AlGaTe3 (Cc)

This crystal was built from Al2Te3 (Imm2; itself a constructed crystal) by replacing 50% of the Al by Ga in an ordered pattern.

How was it computed?
The geometry is from PBEsol (our DFT code, 420 eV cutoff) under symmetry constraints. Single-point runs followed with G0W0@HSE06 (VASP). Values from the machine-learned potential SevenNet-0 follow a separate relaxation.

Computing times, on virtual CPUs of a shared AMD EPYC server
Method | k-points | One run
PBEsol (our DFT code) | 4×4×4 | 82 s on 1 CPU
r2SCAN (our DFT code) | 4×4×4 | 56 s on 1 CPU
LMBJ (VASP) | 4×4×4 | not given
TPSSh (VASP) | 2×2×2 | not given
HSE06 (VASP) | 2×2×2 | not given
G0W0@HSE06 (VASP) | 2×2×2 | not given
evGW0@r2SCAN (VASP) | 2×2×2 | not given
SevenNet-0 | n/a | under 1 s on 1 CPU
One run is the wall time to compute the 10-atom cell from scratch, at fixed geometry with those k-points, plus any analysis of its bands, orbitals and charges, which differs between methods.

The G0W0@HSE06 k-mesh misses a band edge, which was reached by a step of 0.10 eV along the PBEsol bands. Spin-orbit coupling is left out of the properties listed below, though the crystal holds Te.

Where are the atoms?
The crystal is monoclinic (Cc). Its primitive cell in extended XYZ format, in Å:
10
Lattice="2.073 6.2353 2.9955 -2.073 6.2353 -2.9955 -4.1433 0 5.9892" pbc="T T T"
Ga -2.082 4.229 2.975
Ga -4.154 2.006 5.969
Al -4.14 10.461 5.987
Al -2.068 8.245 2.992
Te -2.058 6.227 7.385
Te -2.059 6.243 1.395
Te -2.073 1.917 1.68
Te -4.148 8.164 4.663
Te -4.145 4.318 4.675
Te -2.077 10.542 1.669

What does the calculation predict?
Band gap (eV): PBEsol gives 0.40, G0W0@HSE06 gives 1.42
Formation energy (eV/atom): PBEsol gives −0.314, SevenNet-0 gives −0.409
Volume per atom (Å³): PBEsol gives 30.96, SevenNet-0 gives 32.96
Bulk modulus (GPa): PBEsol gives 27

In PBEsol the gap is indirect; the valence edge is mainly Te p; the conduction edge is mainly Te p and Ga s. The self-consistent evGW0@r2SCAN in the program VASP gives a band gap of 1.43 eV.

What is known of its stability?
At 0 K, PBEsol finds no imaginary vibration at the zone centre, though SevenNet-0 finds it unstable, with imaginary vibration at the zone centre (down to 27i cm⁻¹).